Tetragonal NaGaSnS4 from first principles

This crystal was derived from AgGaSnS4 (I-4; itself a constructed crystal) by replacing Ag by Na.

The geometry is from r2SCAN (our DFT code, 500 eV cutoff) under symmetry constraints. Single-point runs followed with the hybrid HSE06 (our DFT code). Values from PBEsol (our DFT code) and the machine-learned potential PET-OMAD-S follow a separate relaxation.

Computing times, on virtual CPUs of a shared AMD EPYC server
Method | k-points | One run
r2SCAN (our DFT code) | 6×6×6 | 56 s on 1 CPU
PBEsol (our DFT code) | 6×6×6 | 38 s on 1 CPU
r2SCAN+SOC (our DFT code) | 6×6×6 | 1.9 min on 1 CPU
mBEEF (VASP) | 6×6×6 | not given
RS-DDH (our DFT code) | 4×4×4 | 87 s on 1 CPU
HSE06 (our DFT code) | 3×3×3 | 43 s on 1 CPU
PET-OMAD-S | n/a | under 1 s on 1 CPU
One run is the wall time to compute the 7-atom cell from scratch, at fixed geometry with those k-points, plus any analysis of its bands, orbitals and charges, which differs between methods. One run of RS-DDH (our DFT code) leaves out the run for its permittivity. Semilocal runs correct the energies, forces and stresses of HSE06 (our DFT code) for a coarse k-mesh, and a single run's time leaves them out.

The cell's proportions changed by 27% as it relaxed. The formation energy's elemental references include the S8 molecule. The HSE06 k-mesh is coarse, which can put its gap about 0.05 eV off.

Tetragonal, I-4 (No. 82), with a = 6.313 Å, c = 9.152 Å
S 8g (0.295, 0.254, 0.143)
Ga 2d (1/2, 0, 1/4)
Na 2a (0, 0, 0)
Sn 2b (0, 0, 1/2)

Na has 4 S at 2.79 Å; Ga has 4 S at 2.28 Å; Sn has 4 S at 2.41 Å.

Band gap (eV): r2SCAN gives 2.89, HSE06 gives 3.48, PBEsol gives 2.39
Formation energy (eV/atom): r2SCAN gives −0.859, PBEsol gives −0.709, PET-OMAD-S gives −0.701
Volume per atom (Å³): r2SCAN gives 26.05, PBEsol gives 25.47, PET-OMAD-S gives 25.65
Mean static permittivity: r2SCAN gives 7.6, PBEsol gives 8.4
Bulk modulus (GPa): PBEsol gives 21, PET-OMAD-S gives 20
Harmonic-mean electron mass (m_e): r2SCAN gives 0.416, HSE06 gives 0.385, PBEsol gives 0.360
Harmonic-mean hole mass (m_e): r2SCAN gives 0.95, HSE06 gives 0.94, PBEsol gives 0.99
Mean electronic permittivity: r2SCAN gives 4.54, PBEsol gives 5.12
Shear modulus (GPa): PBEsol gives 10, PET-OMAD-S gives 7

In r2SCAN the gap is direct; the valence edge is mainly S p.

At 0 K, r2SCAN finds no imaginary vibration at the zone centre, though PET-OMAD-S finds a vibration that is very soft or unstable.